Relaxed structures from a DFT study of Al on Zr's site in a stack of orthorhombic Hf0.5Zr0.5O2 between TiN(111) electrodes

They can include metastable forms and reference structures, such as a clean host or a free molecule. Learned potentials proposed many of the starting structures, and made any amorphous part.

A periodic cell (AlHf36N60O144Ti80Zr35, net moment 0.2 μB), relaxed in r2SCAN:
356
Lattice="15.1531 0 0 0 10.5307 0 -2.4378 1.1262 24.9902" pbc="T T T"
Ti 11.824 0.089 -0.002
Ti 5.709 0.184 0
Ti 8.802 0.16 0.005
Ti 1.152 2.766 0.034
Ti 10.202 2.773 0.025
Ti 4.133 2.852 0.034
Ti 1.155 8.037 0.034
Ti 4.148 8.118 0.026
Ti 10.285 8.1 0.006
Ti 2.728 0.182 0.081
Ti 2.716 5.439 0.073
N 10.267 6.307 1.007
N 1.167 1.033 1.135
N 10.299 1.03 1.094
N 4.211 1.091 1.133
N 7.232 1.097 1.062
N 13.306 1.057 1.09
N 2.655 3.684 1.144
N 5.699 3.726 1.086
N 8.737 3.705 1.076
N 11.771 3.67 1.067
N 14.792 3.673 1.093
N 1.168 6.301 1.135
N 4.2 6.348 1.129
N 13.288 6.301 1.067
N 7.224 6.352 1.076
N 11.794 8.924 1.096
N 14.809 8.944 1.117
N 2.659 8.952 1.147
N 5.708 8.989 1.103
N 8.741 8.953 1.078
Ti 8.737 7.199 2.235
Ti 8.735 1.944 2.284
Ti 11.787 1.935 2.272
Ti 14.797 1.922 2.315
Ti 2.676 1.955 2.341
Ti 5.708 1.962 2.291
Ti 13.299 4.544 2.266
Ti 1.171 4.559 2.322
Ti 4.197 4.583 2.334
Ti 7.232 4.565 2.276
Ti 10.26 4.589 2.251
Ti 2.674 7.216 2.342
Ti 5.712 7.235 2.275
Ti 11.784 7.198 2.261
Ti 14.796 7.179 2.316
Ti 1.161 9.83 2.324
Ti 7.233 9.842 2.276
Ti 10.264 9.846 2.309
Ti 13.302 9.809 2.282
Ti 4.209 9.852 2.329
N 5.721 0.213 3.536
N 8.751 0.197 3.52
N 11.784 0.176 3.525
N 7.237 2.823 3.524
N 10.267 2.813 3.514
N 13.29 2.813 3.532
N 11.775 5.439 3.508
N 14.797 5.44 3.549
N 5.715 5.463 3.526
N 8.753 5.451 3.498
N 7.241 8.093 3.508
N 10.265 8.075 3.506
N 13.284 8.068 3.535
N 2.678 0.18 3.573
N 14.803 0.178 3.554
N 1.159 2.812 3.57
N 4.197 2.818 3.57
N 2.675 5.44 3.574
N 1.16 8.076 3.568
N 4.196 8.081 3.56
Ti 8.761 3.692 4.745
Ti 7.232 6.331 4.716
Ti 10.26 6.36 4.732
Ti 8.752 8.968 4.739
Ti 7.255 1.047 4.761
Ti 13.267 1.035 4.778
Ti 1.174 1.052 4.831
Ti 4.182 1.059 4.806
Ti 10.263 1.075 4.767
Ti -0.356 3.698 4.772
Ti 2.699 3.702 4.832
Ti 5.716 3.677 4.798
Ti 11.77 3.689 4.768
Ti 1.179 6.318 4.824
Ti 4.189 6.309 4.807
Ti 13.26 6.296 4.778
Ti 11.773 8.949 4.776
Ti -0.358 8.962 4.779
Ti 2.694 8.962 4.825
Ti 5.72 8.968 4.77
N 7.245 4.578 5.905
N 10.272 4.556 5.936
N 5.734 7.223 5.949
N 8.75 7.211 5.921
N 11.771 7.22 5.947
N 10.246 9.816 5.947
N 7.239 9.889 5.935
N -0.37 1.929 5.984
N 2.696 1.906 6.021
N 8.759 1.94 5.969
N 5.768 1.96 5.989
N 11.79 1.951 5.951
N 4.212 4.548 6.008
N 1.161 4.574 5.996
N 13.24 4.594 5.987
N -0.381 7.199 5.976
N 2.685 7.175 5.997
N 1.149 9.836 5.996
N 4.214 9.823 5.976
N 13.248 9.847 5.974
Ti 5.768 5.439 7.022
Ti 8.752 5.424 7.021
Ti 7.266 8.154 7.006
Ti 5.684 10.742 7.042
Ti 10.304 2.724 7.127
Ti 1.144 2.825 7.133
Ti 13.327 2.873 7.082
Ti -0.405 5.434 7.099
Ti 11.704 5.517 7.079
Ti 10.275 8.017 7.109
Ti 1.131 8.089 7.133
Ti 4.246 8.097 7.126
Ti 13.302 8.131 7.078
Ti -0.432 10.693 7.109
Ti 8.775 10.721 7.103
Ti 11.718 10.762 7.061
Ti 4.264 2.806 7.179
Ti 7.349 2.896 7.155
Ti 2.699 5.395 7.173
Ti 2.715 10.627 7.184
O 5.881 3.746 8.21
O 7.238 6.375 8.155
O 5.866 9.037 8.166
O 1.229 1.116 8.338
O 8.855 3.776 8.313
O 1.195 6.411 8.348
O 10.267 0.966 8.374
O -0.502 3.544 8.405
O 10.043 6.309 8.436
O -0.542 8.785 8.418
O 4.263 0.924 8.507
O 8.742 8.853 8.456
Zr 10.436 4.488 9.526
Zr 2.662 2.274 9.561
Zr 0.748 4.747 9.572
Zr 2.621 7.562 9.577
Zr 10.402 9.777 9.583
Zr 0.711 10.001 9.574
Zr 13.036 1.732 9.816
Zr 13.065 7.004 9.827
Zr 8.04 7.12 9.825
Zr 4.812 9.668 9.799
Zr 4.892 4.39 9.872
Al 7.795 1.808 9.991
O 6.602 0.603 10.73
O 6.529 3.133 10.745
O 11.619 3.182 10.707
O 6.612 5.83 10.699
O 6.591 8.431 10.732
O 11.669 8.456 10.689
O 11.654 0.553 10.827
O 11.676 5.822 10.816
O 1.738 0.729 11.012
O 8.992 2.994 11.021
O 1.319 3.273 10.974
O -0.845 5.543 11.04
O 1.747 5.995 11.038
O 1.28 8.55 11.012
O 9.085 11.018 10.993
O 9.131 5.742 11.056
O -0.859 10.803 11.061
O 3.93 2.894 11.213
O 9.149 8.378 11.184
O 3.924 8.163 11.265
O 13.968 2.793 11.395
O 13.955 8.044 11.465
O 4.313 10.694 11.61
O 4.353 5.41 11.663
Hf 7.691 4.428 11.939
Hf 10.449 1.835 11.992
Hf 12.849 4.398 12.024
Hf 5.466 7.068 12.043
Hf 12.851 9.679 12.045
Hf 7.704 9.758 11.963
Hf 5.449 1.784 12.059
Hf 10.543 7.092 12.061
Hf 0.42 1.789 12.185
Hf 2.656 4.437 12.175
Hf 0.422 7.053 12.21
Hf 2.65 9.697 12.166
O 6.83 0.642 13.299
O 11.826 0.605 13.304
O 11.456 3.241 13.261
O 6.416 3.284 13.282
O 6.851 5.909 13.272
O 11.853 5.863 13.307
O 11.469 8.511 13.285
O 6.41 8.552 13.276
O 1.371 3.162 13.467
O 1.716 5.79 13.504
O 1.371 8.423 13.49
O 1.707 11.066 13.488
O 8.825 3.96 13.694
O 9.449 1.337 13.757
O -1.308 3.955 13.838
O 9.477 6.606 13.786
O 8.797 9.249 13.765
O -0.674 1.267 13.896
O 3.723 3.942 13.947
O -0.662 6.529 13.924
O 4.487 6.67 13.948
O -1.313 9.231 13.874
O 4.471 1.387 13.951
O 3.714 9.221 13.957
Zr 7.782 2.221 14.573
Zr 12.823 2.189 14.592
Zr 10.456 4.819 14.578
Zr 5.412 4.857 14.568
Zr 7.787 7.49 14.566
Zr 12.846 7.462 14.622
Zr 5.399 10.107 14.589
Zr 10.454 10.1 14.585
Zr 2.77 2.165 14.732
Zr 2.777 7.429 14.738
Zr 0.346 10.054 14.749
Zr 0.337 4.78 14.75
O 6.814 0.837 15.88
O 11.828 0.839 15.887
O 6.436 3.48 15.856
O 11.472 3.465 15.862
O 6.819 6.096 15.866
O 11.83 6.098 15.883
O 6.433 8.738 15.864
O 11.467 8.734 15.871
O 1.714 0.846 16.012
O 1.38 3.471 16.029
O 1.716 6.111 16.02
O 1.374 8.737 16.038
O 8.837 2.817 16.329
O 8.825 8.073 16.347
O -1.276 2.796 16.386
O 4.399 5.416 16.379
O 9.445 5.422 16.361
O -1.283 8.055 16.411
O 4.4 10.677 16.4
O 9.439 10.701 16.366
O 3.77 2.791 16.469
O -0.674 5.43 16.484
O 3.771 8.062 16.47
O -0.675 10.697 16.483
Hf 5.451 1.883 17.119
Hf 10.468 1.887 17.136
Hf 7.783 4.513 17.133
Hf 5.454 7.146 17.109
Hf 10.47 7.153 17.124
Hf 7.779 9.785 17.136
Hf 2.756 4.529 17.222
Hf 12.811 4.506 17.154
Hf 2.752 9.79 17.229
Hf 12.809 9.776 17.162
Hf 0.364 1.889 17.253
Hf 0.371 7.151 17.263
O 6.458 3.225 18.408
O 11.461 3.257 18.431
O 6.786 5.868 18.436
O 11.813 5.886 18.433
O 6.442 8.496 18.429
O 11.459 8.515 18.431
O 11.807 11.149 18.442
O 1.699 5.809 18.526
O 1.7 11.081 18.52
O 6.785 11.133 18.459
O 1.391 3.182 18.583
O 1.395 8.447 18.586
O 4.403 1.348 18.821
O 4.396 6.612 18.796
O 9.429 1.373 18.879
O -1.305 3.975 18.898
O 3.778 3.959 18.931
O 8.797 3.982 18.919
O 9.428 6.62 18.865
O -1.309 9.244 18.905
O 3.773 9.232 18.946
O 8.796 9.255 18.892
O -0.67 1.34 18.998
O -0.667 6.606 19.007
Zr 7.787 2.215 19.74
Zr 12.826 2.241 19.714
Zr 5.407 4.861 19.676
Zr 10.439 4.882 19.694
Zr 7.791 7.468 19.706
Zr 12.82 7.508 19.715
Zr 5.396 10.137 19.703
Zr 10.43 10.137 19.705
Zr 2.825 2.163 19.778
Zr 0.333 4.804 19.789
Zr 2.838 7.422 19.78
Zr 0.335 10.07 19.783
O 6.394 3.539 20.995
O 11.84 6.168 21.047
O 1.655 11.474 21.044
O 11.38 3.537 21.065
O 4.165 5.758 21.135
O 6.732 6.141 21.107
O 1.659 6.206 21.058
O 6.387 8.781 21.07
O 11.403 8.811 21.065
O 6.709 11.422 21.116
O 11.865 11.44 21.066
O 1.379 3.583 21.226
O 1.365 8.843 21.222
O 4.158 11.019 21.171
O 8.878 8.193 21.333
O -1.287 2.974 21.392
O 3.833 3.068 21.427
O 9.367 5.606 21.386
O -1.285 8.236 21.396
O 3.822 8.315 21.433
O 9.392 10.897 21.371
O 8.81 2.914 21.471
O -0.757 5.517 21.482
O -0.743 10.781 21.485
Hf 7.858 9.796 22.129
Hf 0.237 1.932 22.177
Hf 5.311 2.006 22.235
Hf 7.837 4.596 22.178
Hf 2.809 4.713 22.221
Hf 0.229 7.188 22.186
Hf 5.314 7.226 22.227
Hf 2.788 9.947 22.209
Hf 10.453 1.996 22.252
Hf 12.756 4.642 22.28
Hf 10.426 7.244 22.261
Hf 12.771 9.897 22.268
O 12.25 3.048 23.63
O 6.397 3.071 23.649
O 4.681 5.698 23.629
O 11.106 5.657 23.583
O 12.279 8.32 23.638
O 11.029 10.94 23.606
O 1.683 5.75 23.684
O 1.679 11.029 23.67
O 4.816 11.077 23.675
O 0.263 3.063 23.847
O 0.276 8.338 23.848
O 7.823 11.007 23.773
Ti 10.832 3.929 24.919
Ti 4.786 4.027 24.924
Ti 9.361 6.512 24.919
Ti 6.25 6.585 24.937
Ti 12.401 6.579 24.941
Ti 10.894 9.201 24.937
Ti 4.741 9.296 24.919
Ti 12.383 1.309 24.952
Ti 3.285 6.603 24.975

A periodic cell (AlHf36N60O144Ti80Zr35, net moment 0.1 μB), relaxed in r2SCAN:
356
Lattice="15.1531 0 0 0 10.5307 0 -2.4378 1.1262 24.9902" pbc="T T T"
Ti 8.793 0.166 0.002
Ti 1.141 2.769 0.032
Ti 10.192 2.778 0.023
Ti 4.122 2.858 0.028
Ti 1.143 8.041 0.032
Ti 4.137 8.124 0.02
Ti 10.275 8.106 0.006
Ti 2.716 0.187 0.078
Ti 2.703 5.444 0.069
N 10.257 6.313 1.004
N 1.155 1.037 1.134
N 10.289 1.036 1.092
N 4.199 1.097 1.128
N 7.221 1.102 1.057
N 13.295 1.063 1.088
N 2.643 3.689 1.14
N 5.687 3.733 1.081
N 8.728 3.711 1.071
N 11.761 3.675 1.065
N 14.781 3.678 1.092
N 1.155 6.305 1.133
N 13.278 6.307 1.066
N 4.187 6.354 1.123
N 7.213 6.358 1.07
N 11.783 8.93 1.095
N 14.797 8.949 1.115
N 2.647 8.957 1.143
N 5.696 8.996 1.097
N 8.73 8.958 1.075
Ti 10.251 4.596 2.248
Ti 8.727 7.205 2.231
Ti 11.776 1.941 2.27
Ti 14.785 1.928 2.313
Ti 2.664 1.96 2.336
Ti 5.696 1.968 2.285
Ti 8.724 1.951 2.281
Ti 13.287 4.55 2.266
Ti 1.159 4.565 2.32
Ti 4.184 4.589 2.327
Ti 7.221 4.571 2.268
Ti 2.662 7.222 2.336
Ti 5.7 7.241 2.268
Ti 11.774 7.205 2.26
Ti 14.784 7.185 2.315
Ti 1.148 9.836 2.321
Ti 7.222 9.848 2.271
Ti 13.29 9.815 2.281
Ti 4.197 9.858 2.324
Ti 10.252 9.852 2.308
N 5.708 0.22 3.529
N 8.74 0.203 3.515
N 11.772 0.183 3.524
N 7.225 2.83 3.517
N 10.255 2.819 3.511
N 13.277 2.819 3.531
N 11.764 5.445 3.507
N 14.784 5.446 3.549
N 5.703 5.471 3.518
N 8.743 5.457 3.492
N 7.23 8.1 3.502
N 10.255 8.08 3.504
N 13.272 8.074 3.536
N 2.665 0.186 3.568
N 14.791 0.185 3.554
N 1.146 2.818 3.567
N 4.183 2.824 3.562
N 2.662 5.446 3.568
N 1.147 8.082 3.566
N 4.184 8.088 3.554
Ti 8.749 3.7 4.738
Ti 7.222 6.34 4.707
Ti 10.247 6.367 4.73
Ti 8.742 8.976 4.736
Ti 13.255 1.043 4.778
Ti 1.161 1.059 4.829
Ti 4.17 1.067 4.798
Ti 7.245 1.051 4.752
Ti 10.251 1.081 4.766
Ti -0.368 3.704 4.771
Ti 2.684 3.707 4.827
Ti 5.703 3.686 4.787
Ti 11.756 3.693 4.769
Ti 1.166 6.325 4.822
Ti 4.173 6.316 4.795
Ti 13.247 6.302 4.779
Ti -0.372 8.969 4.78
Ti 2.681 8.969 4.82
Ti 5.709 8.976 4.763
Ti 11.762 8.958 4.776
N 7.231 4.592 5.889
N 10.258 4.561 5.934
N 5.723 7.232 5.939
N 8.74 7.211 5.917
N 11.759 7.227 5.948
N 10.232 9.821 5.95
N 7.224 9.895 5.927
N -0.384 1.936 5.984
N 2.683 1.914 6.016
N 8.744 1.944 5.965
N 5.754 1.968 5.977
N 11.778 1.958 5.952
N 1.147 4.579 5.994
N 4.198 4.557 5.995
N 13.229 4.602 5.987
N -0.393 7.206 5.978
N 2.673 7.182 5.99
N 1.138 9.843 5.994
N 4.202 9.829 5.967
N 13.235 9.857 5.976
Ti 5.754 5.447 7.007
Ti 8.733 5.42 7.023
Ti 7.266 8.157 7.001
Ti 5.668 10.754 7.032
Ti 10.288 2.727 7.124
Ti 1.131 2.829 7.133
Ti 7.323 2.905 7.126
Ti 13.311 2.883 7.083
Ti -0.414 5.443 7.103
Ti 11.691 5.522 7.082
Ti 10.259 8.017 7.108
Ti 1.122 8.094 7.131
Ti 4.236 8.1 7.115
Ti 13.29 8.142 7.082
Ti -0.442 10.699 7.109
Ti 8.759 10.715 7.1
Ti 11.702 10.772 7.059
Ti 4.251 2.817 7.17
Ti 2.686 5.404 7.163
Ti 2.709 10.64 7.173
O 7.212 6.38 8.141
O 5.857 9.042 8.142
O 5.861 3.766 8.199
O 1.222 1.12 8.341
O 8.84 3.774 8.331
O 1.188 6.417 8.347
O 10.222 0.953 8.382
O -0.514 3.541 8.415
O 10.002 6.326 8.442
O -0.54 8.803 8.413
O 4.258 0.923 8.501
O 8.747 8.871 8.463
Zr 10.476 4.488 9.503
Zr 2.671 2.277 9.56
Zr 0.752 4.749 9.575
Zr 2.625 7.563 9.575
Zr 10.411 9.78 9.601
Zr 0.722 10.001 9.577
Zr 13.081 1.767 9.82
Al 7.638 2.016 9.849
Zr 4.845 4.427 9.848
Zr 13.068 7.002 9.83
Zr 8.059 7.082 9.819
Zr 4.827 9.634 9.783
O 6.756 0.687 10.749
O 6.469 3.211 10.713
O 11.611 3.189 10.721
O 6.63 5.851 10.707
O 6.584 8.453 10.713
O 11.663 8.464 10.703
O 11.735 0.577 10.783
O 11.685 5.826 10.816
O 1.777 0.73 11.009
O 8.911 2.849 11.018
O 1.32 3.27 10.97
O -0.843 5.548 11.038
O 9.155 5.659 11.044
O 1.747 5.998 11.036
O 1.3 8.562 11.017
O -0.818 10.813 11.07
O 3.932 2.889 11.218
O 9.107 8.262 11.215
O 3.927 8.153 11.269
O 9.323 10.785 11.263
O 13.982 2.804 11.41
O 13.973 8.056 11.442
O 4.381 10.679 11.587
O 4.357 5.42 11.659
Hf 7.701 4.423 11.94
Hf 10.455 1.805 11.993
Hf 12.852 4.399 12.036
Hf 5.484 7.077 12.04
Hf 12.865 9.686 12.037
Hf 7.728 9.754 11.975
Hf 5.476 1.789 12.054
Hf 10.548 7.077 12.071
Hf 0.442 1.782 12.187
Hf 2.667 4.435 12.171
Hf 0.432 7.062 12.209
Hf 2.685 9.702 12.162
O 6.841 0.626 13.312
O 11.478 3.233 13.274
O 6.435 3.266 13.274
O 6.861 5.89 13.271
O 11.866 5.851 13.315
O 6.43 8.532 13.284
O 11.486 8.5 13.282
O 11.846 11.126 13.291
O 1.387 3.162 13.466
O 1.73 5.793 13.501
O 1.393 8.427 13.486
O 1.726 11.065 13.483
O 8.845 3.949 13.675
O 9.491 1.353 13.826
O -1.293 3.956 13.847
O 9.49 6.589 13.794
O 8.802 9.235 13.806
O -0.655 1.266 13.898
O 4.482 1.381 13.933
O 3.738 3.94 13.943
O -0.65 6.531 13.918
O -1.296 9.226 13.866
O 3.736 9.219 13.949
O 4.503 6.666 13.952
Zr 7.802 2.211 14.575
Zr 12.837 2.185 14.592
Zr 10.47 4.803 14.58
Zr 5.424 4.852 14.567
Zr 7.802 7.48 14.572
Zr 12.855 7.458 14.622
Zr 5.421 10.102 14.59
Zr 10.466 10.098 14.578
Zr 2.788 2.162 14.727
Zr 0.353 4.78 14.747
Zr 2.793 7.427 14.733
Zr 0.36 10.051 14.743
O 6.832 0.831 15.884
O 11.849 0.829 15.885
O 6.45 3.474 15.851
O 11.485 3.456 15.868
O 6.831 6.088 15.868
O 11.845 6.09 15.884
O 6.443 8.731 15.868
O 11.478 8.726 15.869
O 1.729 0.843 16.007
O 1.393 3.468 16.026
O 1.731 6.109 16.017
O 1.387 8.734 16.033
O 8.846 2.814 16.338
O -1.264 2.792 16.391
O 4.412 5.413 16.38
O 9.46 5.412 16.365
O -1.271 8.053 16.41
O 8.83 8.058 16.366
O 4.412 10.678 16.394
O 9.463 10.686 16.387
O 3.785 2.79 16.464
O -0.659 5.428 16.484
O 3.784 8.061 16.467
O -0.659 10.691 16.483
Hf 5.466 1.88 17.117
Hf 10.482 1.88 17.131
Hf 7.794 4.509 17.133
Hf 5.467 7.145 17.107
Hf 10.484 7.146 17.123
Hf 7.795 9.778 17.137
Hf 0.378 1.886 17.248
Hf 2.768 4.527 17.218
Hf 12.825 4.503 17.154
Hf 2.765 9.789 17.223
Hf 12.819 9.773 17.157
Hf 0.383 7.15 17.258
O 6.468 3.224 18.405
O 11.471 3.256 18.431
O 6.798 5.867 18.436
O 11.827 5.885 18.434
O 6.45 8.494 18.432
O 11.468 8.515 18.429
O 11.822 11.149 18.442
O 1.712 5.81 18.523
O 1.714 11.081 18.516
O 6.797 11.132 18.458
O 1.401 3.182 18.58
O 1.405 8.448 18.582
O 4.415 1.347 18.818
O 4.407 6.611 18.794
O 9.444 1.375 18.883
O -1.296 3.974 18.902
O 3.788 3.957 18.929
O 8.803 3.983 18.925
O 9.443 6.619 18.869
O -1.3 9.243 18.906
O 3.783 9.231 18.942
O 8.802 9.255 18.903
O -0.657 1.34 18.998
O -0.654 6.606 19.005
Zr 7.799 2.213 19.737
Zr 12.836 2.239 19.712
Zr 5.418 4.86 19.671
Zr 10.45 4.879 19.691
Zr 7.803 7.466 19.705
Zr 12.83 7.506 19.711
Zr 5.407 10.135 19.698
Zr 10.441 10.139 19.701
Zr 2.836 2.161 19.772
Zr 0.345 4.804 19.785
Zr 2.848 7.421 19.774
Zr 0.346 10.071 19.777
O 6.401 3.537 20.992
O 11.85 6.165 21.049
O 1.665 11.474 21.039
O 11.387 3.535 21.063
O 4.174 5.755 21.131
O 6.739 6.139 21.105
O 1.67 6.207 21.054
O 6.393 8.78 21.072
O 11.41 8.808 21.061
O 6.716 11.421 21.113
O 11.874 11.437 21.068
O 1.384 3.583 21.225
O 1.37 8.843 21.22
O 4.165 11.017 21.165
O 8.883 8.188 21.339
O -1.283 2.97 21.395
O 3.838 3.068 21.427
O 9.375 5.603 21.386
O -1.281 8.233 21.397
O 3.826 8.315 21.432
O 9.4 10.895 21.37
O 8.815 2.911 21.473
O -0.746 5.515 21.481
O -0.733 10.78 21.483
Hf 7.865 9.796 22.126
Hf 0.248 1.931 22.174
Hf 5.317 2.004 22.227
Hf 10.459 1.996 22.25
Hf 7.844 4.595 22.174
Hf 2.816 4.716 22.219
Hf 0.239 7.187 22.183
Hf 5.32 7.225 22.22
Hf 2.792 9.949 22.206
Hf 12.766 4.639 22.274
Hf 10.435 7.244 22.258
Hf 12.782 9.892 22.261
O 6.388 3.074 23.648
O 12.243 3.05 23.63
O 4.667 5.7 23.626
O 11.099 5.66 23.585
O 12.269 8.322 23.636
O 11.017 10.945 23.61
O 1.672 5.755 23.676
O 1.669 11.035 23.663
O 4.805 11.081 23.671
O 0.25 3.065 23.844
O 0.263 8.341 23.845
O 7.813 11.009 23.771
Ti 10.822 3.936 24.916
Ti 4.775 4.031 24.921
Ti 9.353 6.517 24.918
Ti 6.24 6.592 24.932
Ti 12.388 6.584 24.941
Ti 10.885 9.208 24.934
Ti 4.73 9.302 24.917
Ti 9.376 1.221 24.987
Ti 3.259 1.316 24.985
Ti 12.371 1.313 24.952
Ti 3.273 6.609 24.969
